Relaxed structures from a DFT study of an O vacancy near the interface of HfO2/SiO2 on Si(001)

They can include metastable forms and reference structures, such as a clean host or a free molecule. Learned potentials proposed many of the starting structures, and made any amorphous part.

A periodic cell (H4Hf33O129Si122, charge -2), relaxed in r2SCAN:
288
Lattice="10.8885 0 0 0 10.8885 0 1.0762 -0.3654 37.9438" pbc="T T T"
Si 3.837 3.59 0.23
O 8.442 8.192 0.175
Si 9.613 9.428 0.282
Si 0.682 0.787 0.362
Si 2.039 7.021 0.421
Si 4.09 9.411 0.45
Si 7.31 7.072 0.491
Si 7.474 1.816 0.614
Si 9.197 3.54 0.633
Si 2.774 0.159 1.513
Si 5.632 2.849 1.636
Si 0.276 8.167 1.571
Si 8.455 0.016 1.746
Si 3.081 5.352 1.664
Si 5.656 8.204 1.738
Si 0.132 2.6 1.776
Si 8.342 5.401 1.776
Si 4.269 1.384 2.93
Si 1.558 4.079 2.979
Si 9.819 6.789 2.992
Si 1.587 9.57 2.983
Si 6.947 4.109 3.14
Si 4.326 6.782 3.081
Si 7.017 9.577 3.071
Si 9.736 1.32 3.227
Si 2.927 2.722 4.346
Si 5.603 0.037 4.378
Si 0.235 5.431 4.392
Si 2.932 8.19 4.369
Si 8.413 8.158 4.359
Si 8.335 2.729 4.474
Si 5.649 5.474 4.503
Si 0.254 10.84 4.471
Si 1.576 6.819 5.738
Si 1.606 1.37 5.775
Si 6.963 1.362 5.782
Si 4.252 4.077 5.771
Si 9.747 4.091 5.783
Si 7.058 6.833 5.792
Si 4.284 9.542 5.766
Si 9.745 9.494 5.782
Si 8.364 -0.005 7.099
Si 0.225 2.724 7.132
Si 5.623 2.73 7.133
Si 2.918 5.466 7.114
Si 0.213 8.139 7.136
Si 5.668 8.191 7.131
Si 2.944 0.016 7.154
Si 8.396 5.45 7.157
Si 4.306 1.379 8.522
Si 9.719 1.356 8.467
Si 1.572 4.114 8.486
Si 6.997 4.079 8.489
Si 4.298 6.804 8.481
Si 9.747 6.808 8.53
Si 1.568 9.516 8.485
Si 7.033 9.547 8.499
Si 11.057 -0.029 9.821
Si 8.347 2.703 9.845
Si 2.956 2.784 9.841
Si 2.952 8.174 9.85
Si 5.694 0.025 9.864
Si 5.65 5.443 9.858
Si 11.101 5.441 9.879
Si 8.373 8.179 9.876
Si 1.561 1.374 11.072
Si 9.685 4.08 11.191
Si 1.586 6.818 11.218
Si 6.991 6.815 11.22
Si 4.353 9.534 11.195
Si 7.028 1.357 11.286
Si 4.32 4.104 11.276
Si 9.709 9.536 11.27
Si 2.967 0.083 12.406
Si 11.061 2.652 12.433
Si 2.965 5.512 12.61
Si 8.342 5.459 12.575
Si 5.68 8.181 12.632
Si 11.112 8.172 12.585
Si 8.331 -0.039 12.701
Si 5.68 2.727 12.662
Si 1.528 4.036 13.717
Si 1.67 9.606 13.76
Si 4.281 1.31 13.938
Si 9.786 1.325 13.936
Si 9.734 6.811 13.94
Si 7.017 4.12 14.034
Si 4.255 6.917 14.054
Si 7.001 9.482 14.16
Si 2.624 2.512 15.071
Si 10.938 5.178 15.08
Si 0.56 0.187 15.175
Si 8.732 2.971 15.195
Si 3.282 8.771 15.232
Si 5.854 5.767 15.313
Si 5.095 10.398 15.251
Si 8.238 7.844 15.462
O 1.571 1.39 15.641
O 9.847 4.082 15.71
O 7.06 6.763 15.797
H 0.838 5.803 16.168
O 3.057 3.33 16.418
O 8.175 2.195 16.532
O 11.198 10.254 16.587
H 5.365 -0.06 16.656
O 5.11 5.406 16.728
O 2.494 8.653 16.712
O 8.91 8.105 16.959
Si 1.285 9.364 17.546
O 6.47 3.554 17.927
Si 7.856 2.724 18.021
Si 2.589 3.385 17.96
O 10.025 5.921 18.007
O 1.064 3.979 18.096
Si 5.305 4.657 18.13
Si 9.784 7.514 18.196
O 11.224 8.25 18.245
O 9.219 3.477 18.529
O 2.68 1.905 18.585
O 3.82 4.218 18.651
Si 10.497 4.502 18.653
O 1.959 10.262 18.719
O 7.448 1.507 18.982
O 5.934 5.589 19.303
Si 2.066 0.768 19.536
O 9 7.755 19.633
O 0.564 1.292 19.903
O 6.663 10.081 19.998
O 10.723 4.756 20.228
Si 7.53 0.555 20.267
O 9.126 0.266 20.456
Si 6.382 5.202 20.812
O 2.928 0.595 20.889
Si 10.388 1.047 21.067
O 7.825 4.543 21.087
Si 9.194 8.005 21.226
Hf 5.993 8.812 21.328
O 5.279 4.17 21.446
O 6.382 6.675 21.515
O 10.364 8.965 21.595
O 7.074 1.221 21.659
O 3.246 5.771 21.667
Hf 9.716 4.479 21.833
O 10.028 2.431 21.909
O 4.136 8.243 21.864
O 9.318 6.594 22.079
O 7.857 8.585 22.061
O 2.847 3.155 22.177
Si 3.882 4.38 22.199
O 1.541 7.706 22.159
O 11.04 0.293 22.347
Si 3.008 7.201 22.372
O 5.382 10.293 22.587
Hf 3.147 1.046 22.802
Hf 0.686 9.246 23.135
O 11.289 4.826 23.151
Hf 7.583 6.654 23.339
O 2.579 9.963 23.294
Hf 6.575 0.862 23.549
O 4.902 1.975 23.59
O 1.585 1.823 23.739
O 6.467 5.027 23.814
O 3.833 4.62 23.854
Hf 10.43 1.55 23.974
O 8.405 1.995 24.01
O 8.857 4.881 23.955
O 3.347 7.228 24.046
O 5.876 7.638 24.034
Hf 4.431 9.214 24.14
Hf 1.84 3.839 24.183
Hf 10.426 6.045 24.745
O 11.46 7.839 24.667
O 10.626 10.607 24.735
O 8.73 7.47 24.791
O 6.218 10.162 24.9
Hf 7.496 3.622 25.015
Hf 5.038 5.939 24.986
O 3.715 0.346 25.053
O 10.996 3.086 25.262
O 6.579 1.686 25.55
O 1.379 5.493 25.471
Hf 4.54 2.208 25.732
O 2.716 3.018 25.9
O 5.583 4.023 25.916
Hf 2.158 7.327 26.021
O 3.715 8.786 26.039
O 6.698 6.282 26.315
O 3.76 6.033 26.506
O 8.593 9.785 26.526
O 9.786 6.008 26.612
Hf 6.805 -0.233 26.773
O 1.45 0.782 26.831
Hf 8.294 7.602 26.793
Hf 10.513 10.43 26.8
O 7.993 3.774 26.901
O 1.278 9.129 26.87
Hf 3.009 10.482 26.92
O 9.915 1.463 27.029
Hf 0.935 2.721 27.175
O 4.696 0.886 27.344
O 6.489 8.823 27.556
Hf 6.51 4.928 27.895
O 9.965 7.96 28.02
O 1.965 6.926 28.073
O 7.267 1.151 28.188
O 10.385 3.929 28.191
O 2.239 3.805 28.312
Hf 8.876 2.509 28.39
O 4.907 3.678 28.431
Hf 3.38 5.479 28.509
O 8.011 6.199 28.543
Hf 9.944 5.86 28.767
O 5.227 6.396 28.847
O 2.762 9.752 28.877
O 10.612 10.345 28.866
Hf 0.826 8.518 28.987
Hf 5.6 1.899 29.213
O 0.91 1.88 29.312
O 7.3 3.491 29.4
Hf 5.764 8.338 29.399
O 5.425 10.509 29.655
O 3.721 1.529 29.859
O 11.08 6.926 30.091
Hf 2.338 2.977 30.202
O 9.281 1.898 30.268
O 2.903 5.106 30.38
O 7.378 8.22 30.37
Hf 3.624 10.39 30.529
Hf 10.892 0.496 30.586
O 9.527 4.691 30.712
O 4.398 8.49 30.874
O 0.877 9.36 30.881
O 5.833 2.524 31.22
Hf 7.919 3.258 31.421
O 1.932 0.86 31.547
O 1.024 3.683 31.638
Si 10.554 4.513 31.945
Si 7.708 8.394 31.948
O 3.472 3.367 32.062
O 7.051 4.934 32.081
O 2.388 7.204 32.243
O 9.167 7.815 32.173
Hf 11.16 7.871 32.167
O 9.87 0.106 32.26
O 7.471 9.939 32.329
Si 4.808 2.587 32.502
Hf 2.5 5.178 32.492
O 7.781 1.687 32.589
O 11.229 5.811 32.612
O 6.485 7.587 32.745
O 3.16 9.829 32.664
O 4.238 1.077 32.782
Si 8.404 0.247 32.937
O 4.706 5.947 32.943
Si 2.708 0.473 32.96
O 9.696 3.613 33.022
Hf 4.033 7.953 32.975
Si 6.357 5.938 33.114
O 5.41 3.282 33.828
O 11.174 8.748 33.91
O 1.856 0.801 34.235
O 2.433 5.228 34.428
O 7.163 5.854 34.518
O 8.281 0.082 34.551
Si 9.943 3.457 34.714
O 3.39 7.636 34.805
O 11.478 2.916 34.975
O 8.738 2.531 35.208
O 9.612 4.942 35.233
O 9.237 7.499 35.173
O 3.451 2.477 35.274
Si 1.898 1.95 35.416
Si 5.079 2.752 35.376
Si 10.724 8.179 35.366
O 6.177 1.521 35.454
Si 8.477 6.098 35.478
Si 2.414 6.478 35.471
Si 7.792 1.248 35.577
O 11.788 6.999 35.675
O 5.389 3.768 36.578
O 10.8 9.275 36.555
O 1.725 1.258 36.819
O 2.832 5.926 36.919
O 7.911 6.074 36.981
O 8.144 0.823 37.071
H 10.688 3.558 37.203
H 5.828 9.569 37.16
O 4.129 7.86 37.911

A periodic cell (H4Hf33O129Si122, charge -2), relaxed in r2SCAN:
288
Lattice="10.8885 0 0 0 10.8885 0 1.0762 -0.3654 37.9438" pbc="T T T"
Si 1.811 1.971 0.247
O 8.278 8.057 0.192
Si 4.864 4.629 0.267
Si 9.421 9.207 0.289
Si 2.028 6.989 0.429
Si 7.113 6.895 0.467
Si 4.06 9.395 0.465
Si 7.482 1.805 0.62
Si 9.205 3.529 0.63
Si 2.749 0.122 1.548
Si 5.604 2.812 1.627
Si 0.236 8.106 1.559
Si 8.46 -0.011 1.719
Si 3.083 5.333 1.684
Si 5.607 8.163 1.746
Si 0.188 2.68 1.787
Si 8.282 5.353 1.771
Si 4.243 1.365 2.934
Si 1.544 4.128 3.045
Si 9.757 6.754 2.991
Si 1.544 9.53 2.972
Si 7.003 9.546 3.045
Si 4.292 6.77 3.116
Si 9.793 1.29 3.158
Si 6.921 4.058 3.151
Si 5.593 0.013 4.362
Si 2.913 2.718 4.357
Si 8.349 2.679 4.432
Si 0.203 5.455 4.427
Si 8.384 8.141 4.36
Si 2.892 8.169 4.381
Si 5.631 5.445 4.509
Si 0.243 10.812 4.468
Si 1.594 1.349 5.772
Si 6.961 1.339 5.763
Si 4.239 4.058 5.785
Si 9.724 4.068 5.772
Si 1.549 6.818 5.773
Si 7.038 6.809 5.796
Si 4.269 9.521 5.756
Si 9.723 9.477 5.78
Si 8.344 -0.025 7.099
Si 0.206 2.704 7.125
Si 5.622 2.709 7.127
Si 2.898 5.446 7.123
Si 5.646 8.168 7.131
Si 2.936 -0.002 7.152
Si 8.377 5.427 7.157
Si 11.079 8.137 7.154
Si 9.701 1.339 8.467
Si 4.3 1.361 8.518
Si 1.553 4.092 8.489
Si 6.983 4.061 8.492
Si 4.278 6.786 8.486
Si 9.728 6.788 8.533
Si 1.555 9.508 8.493
Si 7.014 9.525 8.498
Si 11.042 -0.04 9.826
Si 8.335 2.688 9.847
Si 2.943 2.763 9.839
Si 5.681 0.007 9.865
Si 5.633 5.425 9.858
Si 11.088 5.424 9.881
Si 2.938 8.16 9.853
Si 8.354 8.158 9.877
Si 1.548 1.36 11.076
Si 9.672 4.065 11.194
Si 1.573 6.804 11.22
Si 6.974 6.797 11.222
Si 4.339 9.518 11.197
Si 7.016 1.341 11.287
Si 4.305 4.087 11.275
Si 9.694 9.519 11.269
Si 2.953 0.067 12.408
Si 11.05 2.639 12.436
Si 8.328 5.444 12.575
Si 2.954 5.498 12.61
Si 5.667 8.166 12.633
Si 11.099 8.16 12.585
Si 8.321 -0.054 12.701
Si 5.667 2.712 12.661
Si 1.518 4.024 13.719
Si 1.657 9.592 13.764
Si 4.269 1.296 13.938
Si 9.776 1.311 13.938
Si 9.721 6.798 13.938
Si 7.004 4.106 14.036
Si 4.242 6.904 14.056
Si 6.991 9.467 14.16
Si 2.616 2.503 15.072
Si 10.927 5.168 15.078
Si 0.552 0.178 15.178
Si 8.722 2.96 15.194
Si 3.272 8.759 15.234
Si 5.084 10.385 15.249
Si 5.845 5.756 15.314
Si 8.23 7.832 15.462
O 1.562 1.382 15.643
O 9.836 4.072 15.708
O 7.053 6.751 15.798
H 0.826 5.796 16.164
O 3.056 3.322 16.417
O 8.171 2.188 16.535
O 11.193 10.249 16.593
H 5.355 -0.074 16.654
O 5.103 5.4 16.731
O 2.489 8.648 16.716
O 8.904 8.096 16.959
Si 1.281 9.36 17.552
O 6.476 3.559 17.929
Si 7.859 2.723 18.023
Si 2.591 3.379 17.959
O 10.022 5.915 18.009
O 1.067 3.975 18.095
Si 5.306 4.656 18.134
Si 9.78 7.509 18.196
O 11.22 8.245 18.248
O 9.224 3.471 18.53
O 2.681 1.898 18.583
O 3.822 4.209 18.653
Si 10.5 4.498 18.654
O 1.955 10.257 18.726
O 7.447 1.509 18.986
O 5.933 5.591 19.306
Si 2.067 0.765 19.539
O 9 7.755 19.635
O 0.569 1.296 19.909
O 6.669 10.085 20.003
O 10.73 4.756 20.227
Si 7.535 0.56 20.271
O 9.131 0.273 20.458
Si 6.39 5.208 20.813
O 2.932 0.598 20.892
Si 10.392 1.054 21.072
O 7.835 4.551 21.085
Si 9.204 8.01 21.225
Hf 6.002 8.817 21.334
O 5.29 4.176 21.451
O 6.392 6.682 21.515
O 10.376 8.97 21.589
O 7.081 1.228 21.662
O 3.257 5.778 21.67
Hf 9.724 4.485 21.834
O 10.035 2.439 21.914
O 4.144 8.252 21.865
O 9.33 6.6 22.081
O 7.869 8.591 22.064
O 2.858 3.162 22.18
Si 3.893 4.387 22.203
O 1.55 7.711 22.163
O 11.039 0.298 22.354
Si 3.018 7.208 22.374
O 5.389 10.303 22.589
Hf 3.158 1.053 22.803
Hf 0.694 9.254 23.135
O 11.299 4.833 23.151
Hf 7.595 6.663 23.34
O 2.586 9.971 23.296
Hf 6.584 0.871 23.551
O 4.913 1.986 23.592
O 1.595 1.83 23.739
O 6.478 5.037 23.816
O 3.844 4.628 23.858
Hf 10.441 1.557 23.981
O 8.415 2.003 24.013
O 8.867 4.891 23.957
O 3.358 7.237 24.047
O 5.887 7.648 24.031
Hf 4.441 9.223 24.142
Hf 1.85 3.846 24.184
Hf 10.438 6.056 24.743
O 11.47 7.85 24.669
O 10.639 10.615 24.743
O 8.741 7.481 24.79
O 6.228 10.172 24.902
Hf 7.507 3.632 25.014
Hf 5.05 5.951 24.986
O 3.725 0.358 25.053
O 11.01 3.095 25.266
O 1.391 5.504 25.47
O 6.59 1.697 25.552
Hf 4.552 2.221 25.732
O 2.728 3.03 25.902
O 5.594 4.036 25.921
Hf 2.167 7.338 26.022
O 3.726 8.796 26.04
O 6.711 6.297 26.315
O 3.772 6.047 26.506
O 8.602 9.798 26.53
O 9.802 6.025 26.612
Hf 6.814 -0.217 26.775
O 1.462 0.795 26.84
Hf 8.308 7.616 26.792
Hf 10.524 10.437 26.806
O 8.009 3.789 26.898
O 1.292 9.142 26.872
Hf 3.023 10.495 26.919
O 9.93 1.473 27.029
Hf 0.953 2.735 27.179
O 4.708 0.901 27.345
O 6.494 8.837 27.553
Hf 6.526 4.944 27.897
O 9.985 7.982 28.015
O 1.972 6.937 28.075
O 7.28 1.165 28.191
O 10.402 3.944 28.189
O 2.257 3.82 28.317
Hf 8.891 2.523 28.381
O 4.923 3.697 28.441
Hf 3.398 5.495 28.506
O 8.033 6.213 28.542
Hf 9.967 5.88 28.765
O 5.245 6.414 28.846
O 2.777 9.765 28.875
O 10.63 10.364 28.876
Hf 0.845 8.539 28.99
Hf 5.618 1.916 29.224
O 0.935 1.898 29.325
O 7.317 3.503 29.393
Hf 5.78 8.358 29.398
O 5.438 10.525 29.658
O 3.74 1.544 29.866
O 11.093 6.957 30.098
Hf 2.365 2.997 30.209
O 9.299 1.918 30.263
O 7.411 8.263 30.35
O 2.923 5.129 30.378
Hf 3.635 10.405 30.529
Hf 10.914 0.52 30.595
O 9.555 4.716 30.7
O 4.408 8.505 30.868
O 0.909 9.388 30.888
O 5.851 2.547 31.232
Hf 7.942 3.28 31.407
O 1.959 0.886 31.566
O 1.05 3.712 31.639
Si 10.578 4.542 31.936
Si 7.731 8.438 31.929
O 7.051 4.971 31.992
O 3.503 3.396 32.071
O 9.193 7.87 32.172
Hf 11.187 7.906 32.176
O 9.887 0.139 32.271
O 2.406 7.236 32.254
O 7.484 9.978 32.318
Si 4.841 2.624 32.531
Hf 2.525 5.205 32.483
O 7.799 1.723 32.592
O 11.245 5.842 32.608
O 6.499 7.623 32.707
O 3.2 9.86 32.672
O 4.272 1.115 32.813
Si 8.416 0.282 32.937
O 4.728 5.974 32.912
Si 2.749 0.504 32.974
O 9.713 3.632 33.003
Si 6.38 5.966 33.044
Hf 4.06 7.98 32.975
O 5.444 3.323 33.858
O 11.231 8.801 33.923
O 1.907 0.824 34.261
O 2.465 5.242 34.419
O 7.236 5.865 34.411
O 8.271 0.12 34.55
Si 9.97 3.476 34.694
O 3.441 7.638 34.811
O 11.5 2.932 34.958
O 9.291 7.525 35.112
O 8.759 2.567 35.205
O 9.672 4.973 35.192
O 3.475 2.57 35.273
Si 1.934 1.998 35.415
Si 5.103 2.829 35.433
Si 8.526 6.125 35.391
Si 10.771 8.193 35.357
O 6.194 1.59 35.514
Si 2.459 6.482 35.47
Si 7.806 1.29 35.583
O 11.836 7.019 35.666
O 5.434 3.856 36.608
O 10.782 9.211 36.629
O 1.794 1.321 36.846
O 7.895 6.093 36.848
O 2.854 5.904 36.915
O 8.184 0.837 37.062
H 10.659 3.564 37.194
H 5.8 9.555 37.177
O 4.079 7.862 37.924

A periodic cell (H4Hf33O129Si122), relaxed in HSE06:
288
Lattice="10.8885 0 0 0 10.8885 0 1.0762 -0.3654 37.9438" pbc="T T T"
O 3.009 8.254 0.017
O 8.318 8.107 0.201
Si 3.773 3.612 0.334
Si 9.457 9.264 0.26
Si 1.843 1.964 0.415
Si 1.997 7.031 0.391
Si 4.111 9.388 0.432
Si 7.206 6.962 0.491
Si 7.478 1.797 0.589
Si 9.19 3.552 0.635
Si 0.237 8.15 1.546
Si 2.875 0.124 1.595
Si 8.475 0.013 1.713
Si 5.59 2.746 1.659
Si 2.977 5.389 1.721
Si 5.636 8.177 1.745
Si 0.174 2.777 1.841
Si 8.307 5.375 1.799
Si 4.279 1.359 3.042
Si 9.776 6.796 3.001
Si 1.538 9.57 2.955
Si 7.033 9.561 3.05
Si 6.888 4.098 3.127
Si 1.53 4.173 3.135
Si 4.326 6.765 3.096
Si 9.814 1.294 3.152
Si 2.909 8.191 4.339
Si 5.64 0.002 4.41
Si 2.918 2.739 4.403
Si 8.348 2.705 4.388
Si 8.399 8.162 4.371
Si 0.186 5.509 4.473
Si 5.635 5.462 4.526
Si 0.259 10.837 4.479
Si 1.595 1.366 5.793
Si 6.998 1.366 5.766
Si 4.25 4.083 5.807
Si 9.707 4.085 5.766
Si 7.048 6.83 5.797
Si 1.569 6.868 5.771
Si 4.275 9.52 5.755
Si 9.737 9.499 5.784
Si 2.946 0.008 7.15
Si 8.367 -0.001 7.102
Si 5.644 2.727 7.125
Si 11.087 2.728 7.122
Si 2.905 5.482 7.123
Si 5.654 8.181 7.131
Si 8.378 5.444 7.158
Si 0.205 8.167 7.157
Si 4.315 1.374 8.505
Si 9.712 1.361 8.472
Si 1.552 4.12 8.472
Si 6.992 4.08 8.495
Si 4.288 6.807 8.489
Si 9.74 6.806 8.52
Si 1.566 9.53 8.497
Si 7.024 9.547 8.486
Si 11.053 -0.019 9.822
Si 8.342 2.706 9.844
Si 2.951 2.786 9.811
Si 2.947 8.181 9.85
Si 5.692 0.023 9.854
Si 5.641 5.443 9.853
Si 11.094 5.444 9.87
Si 8.363 8.177 9.859
Si 1.561 1.384 11.056
Si 9.681 4.086 11.182
Si 1.58 6.821 11.205
Si 6.984 6.817 11.205
Si 4.353 9.537 11.187
Si 7.021 1.357 11.275
Si 4.308 4.103 11.257
Si 9.7 9.536 11.251
Si 2.966 0.091 12.385
Si 11.058 2.657 12.415
Si 5.67 2.729 12.641
Si 2.962 5.517 12.59
Si 8.335 5.465 12.556
Si 5.679 8.182 12.617
Si 11.104 8.175 12.562
Si 8.325 -0.041 12.681
Si 1.526 4.043 13.691
Si 1.666 9.61 13.725
Si 4.274 1.313 13.916
Si 9.781 1.325 13.908
Si 9.726 6.819 13.914
Si 7.008 4.125 14.005
Si 4.253 6.92 14.034
Si 7.001 9.479 14.139
Si 2.618 2.521 15.048
Si 10.928 5.181 15.047
Si 0.557 0.187 15.142
Si 8.719 2.969 15.165
Si 3.278 8.777 15.198
Si 5.092 10.399 15.215
Si 5.852 5.767 15.297
Si 8.239 7.848 15.45
O 1.561 1.395 15.58
O 9.832 4.086 15.643
O 7.058 6.768 15.746
H 0.822 5.802 16.137
O 3.036 3.335 16.39
O 8.167 2.2 16.497
O 11.205 10.256 16.544
H 5.367 -0.064 16.617
O 5.124 5.404 16.708
O 2.494 8.666 16.668
O 8.908 8.1 16.938
Si 1.289 9.374 17.516
Si 2.578 3.396 17.938
O 6.466 3.544 17.892
Si 7.858 2.725 17.993
O 10.038 5.933 17.985
O 1.062 4 18.069
Si 5.311 4.648 18.113
Si 9.791 7.522 18.181
O 11.228 8.262 18.202
O 9.216 3.495 18.473
O 2.657 1.915 18.554
O 3.82 4.217 18.613
Si 10.494 4.511 18.634
O 1.966 10.275 18.677
O 7.469 1.511 18.959
O 5.939 5.568 19.288
Si 2.059 0.774 19.509
O 9.024 7.766 19.618
O 11.444 1.276 19.884
O 6.662 10.091 19.973
Si 7.53 0.56 20.248
O 10.704 4.744 20.207
O 9.122 0.267 20.45
Si 6.375 5.198 20.805
O 2.926 0.611 20.856
Si 10.387 1.042 21.054
O 7.815 4.546 21.091
Si 9.197 7.999 21.216
Hf 5.994 8.811 21.295
O 5.27 4.176 21.441
O 6.368 6.672 21.501
O 7.066 1.225 21.635
O 10.355 8.957 21.616
O 3.244 5.781 21.674
Hf 9.709 4.477 21.823
O 10.031 2.426 21.895
O 4.15 8.249 21.884
O 7.849 8.568 22.032
O 9.312 6.587 22.063
O 2.845 3.171 22.176
Si 3.881 4.391 22.2
O 1.556 7.726 22.154
O 11.042 0.294 22.334
Si 3.015 7.21 22.376
O 5.414 10.274 22.577
Hf 3.131 1.057 22.769
O 11.272 4.82 23.15
Hf 0.697 9.254 23.131
Hf 7.574 6.649 23.322
O 2.594 9.982 23.281
Hf 6.575 0.866 23.524
O 4.885 1.951 23.573
O 1.583 1.837 23.722
O 6.467 5.026 23.831
Hf 10.434 1.562 23.95
O 3.836 4.621 23.854
O 8.85 4.882 23.945
O 8.403 2.001 24.004
O 3.347 7.232 24.047
O 5.878 7.624 24.047
Hf 4.443 9.213 24.128
Hf 1.839 3.848 24.178
Hf 10.421 6.05 24.728
O 11.458 7.847 24.662
O 10.639 10.631 24.736
O 8.722 7.453 24.782
O 6.221 10.171 24.893
Hf 7.496 3.625 25.019
Hf 5.04 5.936 24.996
O 3.713 0.345 25.073
O 11.002 3.079 25.262
O 6.571 1.694 25.527
O 1.371 5.502 25.455
Hf 4.533 2.204 25.708
O 2.71 3.023 25.894
O 5.581 4.023 25.938
Hf 2.154 7.332 26.011
O 3.708 8.789 26.028
O 6.695 6.284 26.336
O 3.75 6.041 26.511
O 8.611 9.78 26.521
O 9.784 6.011 26.605
Hf 6.83 -0.229 26.753
Hf 8.301 7.593 26.783
Hf 10.53 10.443 26.79
O 1.459 0.787 26.863
O 7.982 3.768 26.915
O 1.282 9.136 26.874
Hf 3.022 10.485 26.916
O 9.931 1.469 27.049
Hf 0.938 2.725 27.163
O 4.69 0.918 27.353
O 6.504 8.844 27.566
Hf 6.51 4.932 27.905
O 9.976 7.945 28.021
O 1.94 6.914 28.067
O 7.26 1.152 28.184
O 10.386 3.926 28.203
O 2.242 3.8 28.323
Hf 8.872 2.511 28.383
O 4.908 3.697 28.482
Hf 3.379 5.484 28.496
O 8.027 6.185 28.55
Hf 9.959 5.872 28.747
O 5.216 6.416 28.849
O 2.778 9.728 28.877
O 10.626 10.339 28.871
Hf 0.836 8.523 28.976
Hf 5.594 1.889 29.207
O 0.928 1.882 29.367
O 7.299 3.476 29.415
Hf 5.766 8.355 29.395
O 5.4 10.504 29.659
O 3.727 1.522 29.91
O 11.067 6.95 30.112
Hf 2.36 2.99 30.207
O 9.271 1.88 30.269
O 2.89 5.124 30.379
O 7.376 8.232 30.378
Hf 3.602 10.381 30.534
Hf 10.899 0.496 30.583
O 9.551 4.653 30.762
O 4.418 8.502 30.906
O 0.92 9.369 30.882
O 5.863 2.49 31.251
Hf 7.935 3.245 31.403
O 1.941 0.857 31.625
O 1.075 3.696 31.675
Si 7.721 8.416 31.943
Si 10.593 4.505 31.975
O 3.529 3.408 32.061
O 7.078 4.927 32.089
Hf 11.17 7.874 32.139
O 9.181 7.855 32.19
O 9.889 0.095 32.273
O 2.41 7.226 32.266
O 7.474 9.957 32.334
Si 4.837 2.604 32.516
Hf 2.529 5.201 32.466
O 7.834 1.711 32.638
O 11.252 5.824 32.615
O 3.217 9.85 32.712
O 6.52 7.594 32.762
Si 8.427 0.25 32.93
O 4.242 1.132 32.89
Si 2.736 0.478 33.014
O 4.741 5.963 32.955
Hf 4.069 7.966 32.968
O 9.788 3.6 33.088
Si 6.39 5.945 33.099
O 5.458 3.309 33.852
O 11.187 8.716 33.934
O 1.915 0.762 34.344
O 2.446 5.228 34.426
O 7.195 5.84 34.514
O 8.299 0.066 34.554
Si 9.995 3.44 34.745
O 3.431 7.638 34.825
O 11.517 2.879 35.093
O 9.267 7.458 35.25
O 3.495 2.52 35.255
O 8.804 2.507 35.264
O 9.639 4.909 35.3
Si 1.972 1.964 35.445
Si 5.113 2.749 35.359
Si 2.456 6.478 35.446
Si 10.757 8.141 35.368
O 6.221 1.547 35.491
Si 8.49 6.058 35.482
Si 7.834 1.237 35.561
O 11.839 7.002 35.738
O 10.796 9.222 36.61
O 5.289 3.637 36.705
O 2.882 5.911 36.908
O 2.013 1.391 36.953
O 7.86 5.993 36.975
O 8.154 0.797 37.07
H 5.82 9.547 37.135
H 10.69 3.601 37.227
